Relaxed structures: I4/mmm Ba2PbO4(112) on Fm-3m ZrO2(111)

1 cell of Ba2PbO4(112) on 4 of ZrO2(111), with [1-10] along [1-21]; the film is strained by +2.1% and −1.4% in the plane and −0.1% along its normal. The learned potential PET-MAD placed the film on the substrate, for up to three pairs of terminations. DFT then relaxed up to 6 Å on each side of the interface, with the rest of the substrate held and the rest of the film rigid, and the same atoms of each slab alone.

The interface (14 Ba, 84 O, 7 Pb and 28 Zr atoms), relaxed in r2SCAN+rVV10:
133
Lattice="0 6.2226 0 -7.1852 0 0 0 0 53.76" pbc="T T F"
O -7.182 2.074 7.239
O -3.59 2.074 7.239
O -5.386 5.186 7.239
O -1.793 5.186 7.239
Zr -5.391 3.103 8.034
Zr -1.798 3.103 8.034
Zr -3.594 6.214 8.034
Zr -0.002 6.214 8.034
O -5.387 1.035 8.774
O -1.794 1.035 8.774
O -7.183 4.146 8.774
O -3.591 4.146 8.774
O -5.388 3.109 10.181
O -1.796 3.109 10.181
O -7.184 6.221 10.181
O -3.592 6.221 10.181
Zr -5.393 1.035 10.927
Zr -1.801 1.035 10.927
Zr -3.597 4.146 10.927
Zr -0.004 4.146 10.927
O -7.184 2.072 11.656
O -3.592 2.072 11.656
O -5.388 5.184 11.656
O -1.796 5.184 11.656
O -5.389 1.037 13.126
O -1.796 1.037 13.126
O -3.593 4.148 13.126
O 0 4.148 13.126
Zr -3.593 2.074 13.859
Zr 0 2.074 13.859
Zr -5.389 5.186 13.859
Zr -1.796 5.186 13.859
O -3.593 0 14.592
O 0 0 14.592
O -5.389 3.111 14.592
O -1.796 3.111 14.592
O -3.593 2.074 16.059
O 0 2.074 16.059
O -5.389 5.186 16.059
O -1.796 5.186 16.059
Zr -3.593 0 16.792
Zr 0 0 16.792
Zr -5.389 3.111 16.792
Zr -1.796 3.111 16.792
O -5.389 1.037 17.526
O -1.796 1.037 17.526
O -3.593 4.148 17.526
O 0 4.148 17.526
O -3.593 0 18.992
O 0 0 18.992
O -5.389 3.111 18.992
O -1.796 3.111 18.992
Zr -5.389 1.037 19.726
Zr -1.796 1.037 19.726
Zr -3.593 4.148 19.726
Zr 0 4.148 19.726
O -3.593 2.074 20.459
O 0 2.074 20.459
O -5.389 5.186 20.459
O -1.796 5.186 20.459
O -5.449 0.982 21.925
O -1.73 0.992 21.879
O -7.162 4.163 21.936
O -3.609 4.229 21.917
Zr -0.002 2.125 22.605
Zr -3.58 2.093 22.653
Zr -5.36 5.168 22.657
Zr -1.882 5.182 22.678
O -5.322 3.079 23.337
O -1.821 3.071 23.28
O -3.542 0.157 23.377
O -0.071 6.135 23.477
O -7.16 2.22 24.767
O -5.182 5.139 24.866
O -2.369 4.835 25.043
O -3.584 2.214 25.088
Zr -7.045 0.029 25.465
Zr -3.621 0.191 25.704
Zr -1.669 3.001 25.658
Zr -5.466 3.151 25.669
O -1.599 0.817 26.108
O -5.583 1.069 26.316
O -0.023 4.347 26.299
O -4.726 3.583 27.472
O -3.611 0.222 27.733
O -1.913 2.956 27.687
Ba -1.406 5.371 28.41
Pb -3.598 2.219 28.76
Ba -5.04 5.377 29.668
O -5.259 1.907 30.011
O -2.493 0.884 30.237
O -2.897 3.887 30.206
O -0.176 5.204 30.829
Ba -0.397 2.35 30.924
Pb -2.167 5.414 31.644
Ba -3.86 2.238 32.385
O -4.114 5.556 32.484
O -1.47 0.71 33.031
O -1.625 3.856 33.056
O -6.164 2.348 33.503
Ba -6.38 5.386 33.629
Pb -0.913 2.305 34.412
Ba -2.631 5.447 35.2
O -2.848 2.261 35.317
O -0.287 0.748 35.795
O -0.283 3.86 35.794
O -4.908 5.46 36.27
Ba -5.124 2.275 36.396
Pb -6.842 5.417 37.179
Ba -1.375 2.336 37.967
O -1.592 5.372 38.084
O -6.212 0.749 38.561
O -6.217 3.86 38.562
O -3.652 2.348 39.037
Ba -3.868 5.386 39.163
Pb -5.586 2.305 39.947
Ba -0.119 5.447 40.734
O -0.336 2.261 40.852
O -4.96 0.748 41.33
O -4.956 3.86 41.328
O -2.365 5.401 41.802
Ba -2.627 2.335 41.909
Pb -4.312 5.425 42.72
Ba -5.96 2.327 43.607
O -6.215 5.439 43.708
O -3.699 0.906 43.955
O -3.669 3.935 44.159
Ba -1.404 5.256 44.476
O -1.103 2.477 44.706
Pb -2.893 1.979 45.651
Ba -4.812 5.187 46.205
O -2.584 0.058 46.49
O -4.642 2.635 46.476

The strained slab of I4/mmm Ba2PbO4(112) alone (14 Ba, 28 O and 7 Pb atoms), relaxed in r2SCAN+rVV10:
49
Lattice="0 6.2226 0 -7.1852 0 0 0 0 32" pbc="T T F"
O -3.904 0.096 6.7
O -1.792 2.623 6.758
Ba -1.677 5.201 6.987
Pb -3.558 1.993 7.565
O -5.343 2.476 8.523
Ba -5.067 5.258 8.708
O -2.816 3.922 9.046
O -2.764 0.887 9.232
O -0.264 5.43 9.456
Ba -0.511 2.317 9.569
Pb -2.157 5.416 10.463
Ba -3.84 2.331 11.265
O -4.103 5.417 11.389
O -1.527 3.844 11.827
O -1.485 0.71 11.862
O -6.146 2.349 12.322
Ba -6.362 5.387 12.448
Pb -0.895 2.306 13.231
Ba -2.613 5.448 14.019
O -2.83 2.261 14.136
O -0.269 0.749 14.614
O -0.265 3.861 14.613
O -4.89 5.46 15.089
Ba -5.106 2.275 15.215
Pb -6.824 5.417 15.998
Ba -1.357 2.336 16.786
O -1.574 5.373 16.903
O -6.194 0.75 17.38
O -6.199 3.86 17.381
O -3.634 2.349 17.856
Ba -3.85 5.387 17.982
Pb -5.568 2.306 18.766
Ba -0.101 5.448 19.553
O -0.318 2.261 19.671
O -4.942 0.749 20.149
O -4.938 3.861 20.147
O -2.347 5.402 20.621
Ba -2.609 2.336 20.728
Pb -4.294 5.426 21.539
Ba -5.942 2.327 22.426
O -6.197 5.44 22.527
O -3.681 0.907 22.774
O -3.65 3.936 22.978
Ba -1.386 5.256 23.295
O -1.085 2.477 23.525
Pb -2.874 1.979 24.47
Ba -4.794 5.188 25.024
O -2.566 0.059 25.309
O -4.624 2.636 25.295
